Relaxed structures: Fm-3m RbI(110) on R-3c RhF3(01-12)

2 cells of RbI(110) on 3 of RhF3(01-12), with [1-10] along [01-1-1]; the film is strained by +2.6% and −0.8% in the plane and −1.6% along its normal. The learned potential PET-MAD placed the film on the substrate, for up to three pairs of terminations. DFT then relaxed up to 6 Å on each side of the interface, with the rest of the substrate held and the rest of the film rigid, and the same atoms of each slab alone.

The interface (126 F, 14 I, 14 Rb and 42 Rh atoms), relaxed in r2SCAN+rVV10:
196
Lattice="0 5.3081 0 -14.5113 0 0 0 0 56" pbc="T T F"
F -10.548 2.93 7.482
F -5.711 2.93 7.482
F -0.874 2.93 7.482
F -13.793 1.021 8.511
F -8.956 1.021 8.511
F -4.119 1.021 8.511
F -13.026 3.679 8.521
F -8.189 3.679 8.521
F -3.352 3.679 8.521
Rh -12.197 0.04 9.177
Rh -7.36 0.04 9.177
Rh -2.523 0.04 9.177
Rh -9.771 2.705 9.174
Rh -4.934 2.705 9.174
Rh -0.097 2.705 9.174
F -11.371 1.742 9.796
F -6.534 1.742 9.796
F -1.697 1.742 9.796
F -10.555 4.407 9.783
F -5.718 4.407 9.783
F -0.881 4.407 9.783
F -13.712 2.485 10.98
F -8.875 2.485 10.98
F -4.037 2.485 10.98
F -12.95 5.141 10.981
F -8.113 5.141 10.981
F -3.275 5.141 10.981
F -10.467 0.551 12.145
F -5.63 0.551 12.145
F -0.792 0.551 12.145
F -11.293 3.203 12.149
F -6.455 3.203 12.149
F -1.618 3.203 12.149
Rh -14.508 2.254 12.762
Rh -9.671 2.254 12.762
Rh -4.833 2.254 12.762
Rh -12.089 4.909 12.756
Rh -7.252 4.909 12.756
Rh -2.415 4.909 12.756
F -12.884 1.304 13.375
F -8.047 1.304 13.375
F -3.21 1.304 13.375
F -13.72 3.958 13.375
F -8.883 3.958 13.375
F -4.046 3.958 13.375
F -10.51 2.025 14.541
F -5.673 2.025 14.541
F -0.836 2.025 14.541
F -11.257 4.679 14.541
F -6.42 4.679 14.541
F -1.583 4.679 14.541
F -13.72 0.093 15.707
F -8.883 0.093 15.707
F -4.046 0.093 15.707
F -12.884 2.747 15.707
F -8.047 2.747 15.707
F -3.21 2.747 15.707
Rh -9.674 1.8 16.322
Rh -4.837 1.8 16.322
Rh 0 1.8 16.322
Rh -12.093 4.454 16.322
Rh -7.256 4.454 16.322
Rh -2.418 4.454 16.322
F -11.301 0.854 16.938
F -6.464 0.854 16.938
F -1.627 0.854 16.938
F -10.466 3.508 16.938
F -5.628 3.508 16.938
F -0.791 3.508 16.938
F -13.676 1.575 18.104
F -8.838 1.575 18.104
F -4.001 1.575 18.104
F -12.928 4.229 18.104
F -8.091 4.229 18.104
F -3.254 4.229 18.104
F -11.301 2.296 19.269
F -6.464 2.296 19.269
F -1.627 2.296 19.269
F -10.466 4.951 19.269
F -5.628 4.951 19.269
F -0.791 4.951 19.269
Rh -9.674 1.35 19.885
Rh -4.837 1.35 19.885
Rh 0 1.35 19.885
Rh -12.093 4.004 19.885
Rh -7.256 4.004 19.885
Rh -2.418 4.004 19.885
F -12.884 0.404 20.5
F -8.047 0.404 20.5
F -3.21 0.404 20.5
F -13.72 3.058 20.5
F -8.883 3.058 20.5
F -4.046 3.058 20.5
F -10.51 1.125 21.666
F -5.673 1.125 21.666
F -0.836 1.125 21.666
F -11.257 3.779 21.666
F -6.42 3.779 21.666
F -1.583 3.779 21.666
F -12.884 1.846 22.832
F -8.047 1.846 22.832
F -3.21 1.846 22.832
F -13.72 4.5 22.832
F -8.883 4.5 22.832
F -4.046 4.5 22.832
Rh -9.674 0.9 23.447
Rh -4.837 0.9 23.447
Rh 0 0.9 23.447
Rh -12.093 3.554 23.447
Rh -7.256 3.554 23.447
Rh -2.418 3.554 23.447
F -10.466 2.608 24.063
F -5.628 2.608 24.063
F -0.791 2.608 24.063
F -11.301 5.262 24.063
F -6.464 5.262 24.063
F -1.627 5.262 24.063
F -13.676 0.675 25.228
F -8.838 0.675 25.228
F -4.001 0.675 25.228
F -12.928 3.329 25.228
F -8.091 3.329 25.228
F -3.254 3.329 25.228
F -11.301 1.396 26.394
F -6.464 1.396 26.394
F -1.627 1.396 26.394
F -10.466 4.05 26.394
F -5.628 4.05 26.394
F -0.791 4.05 26.394
Rh -14.506 0.449 27.008
Rh -9.672 0.442 27.032
Rh -4.846 0.449 26.984
Rh -12.092 3.098 27.027
Rh -7.268 3.101 27.031
Rh -2.413 3.106 26.974
F -3.193 4.821 27.546
F -13.712 2.145 27.637
F -4.055 2.173 27.558
F -12.896 4.802 27.648
F -8.878 2.144 27.665
F -8.066 4.794 27.667
F -5.677 0.228 28.749
F -1.524 2.898 28.702
F -10.413 0.171 28.848
F -0.829 0.229 28.773
F -11.342 2.852 28.842
F -6.511 2.891 28.834
F -3.151 0.907 29.679
F -4.056 3.627 29.727
F -13.003 0.939 30.11
F -13.817 3.582 30.056
F -7.942 0.976 30.247
Rh -2.495 2.616 30.377
F -8.777 3.571 30.363
Rh -4.705 0.019 30.466
Rh -0.132 5.27 30.634
Rh -9.626 0.02 30.718
Rh -12.2 2.653 30.704
Rh -7.05 2.684 30.804
F -5.26 1.821 31.041
F -1.027 1.621 31.24
F -10.516 1.72 31.235
F -1.764 4.278 31.153
F -11.291 4.355 31.286
F -6.275 4.452 31.251
F -3.895 5.193 32.235
F -14.168 4.982 32.456
F -9.05 5.244 32.549
I -13.165 2.366 33.15
I -6.807 2.382 33.438
Rb -3.167 2.618 33.418
Rb -9.995 2.936 33.627
Rb -13.85 5.098 35.534
Rb -6.681 5.161 35.887
I -2.998 5.266 35.889
I -10.278 0.079 36.078
I -13.894 2.621 38.392
Rb -10.266 2.621 38.392
I -6.638 2.621 38.392
Rb -3.011 2.621 38.392
Rb -13.894 5.275 40.935
I -10.266 5.275 40.935
Rb -6.638 5.275 40.935
I -3.011 5.275 40.935
I -13.894 2.621 43.479
Rb -10.266 2.621 43.479
I -6.638 2.621 43.479
Rb -3.011 2.621 43.479
Rb -13.888 5.276 46.06
I -10.262 5.277 46.067
Rb -6.632 5.276 46.06
I -3.006 5.277 46.067
I -13.896 2.628 48.532
Rb -10.267 2.62 48.457
I -6.641 2.628 48.532
Rb -3.011 2.62 48.457

The strained slab of Fm-3m RbI(110) alone (14 I and 14 Rb atoms), relaxed in r2SCAN+rVV10:
28
Lattice="0 5.3081 0 -14.5113 0 0 0 0 28.8" pbc="T T F"
I -13.907 2.599 6.811
I -6.653 2.592 6.795
Rb -10.286 2.588 6.897
Rb -3.024 2.594 6.894
Rb -13.878 5.247 9.277
I -10.259 5.249 9.289
Rb -6.622 5.239 9.264
I -2.995 5.249 9.291
I -13.875 2.592 11.864
Rb -10.247 2.592 11.864
I -6.62 2.592 11.864
Rb -2.992 2.592 11.864
Rb -13.875 5.246 14.408
I -10.247 5.246 14.408
Rb -6.62 5.246 14.408
I -2.992 5.246 14.408
I -13.875 2.592 16.952
Rb -10.247 2.592 16.952
I -6.62 2.592 16.952
Rb -2.992 2.592 16.952
Rb -13.869 5.247 19.533
I -10.243 5.248 19.54
Rb -6.613 5.247 19.533
I -2.987 5.248 19.54
Rb -10.248 2.591 21.93
Rb -2.993 2.591 21.93
I -13.877 2.599 22.005
I -6.622 2.599 22.005
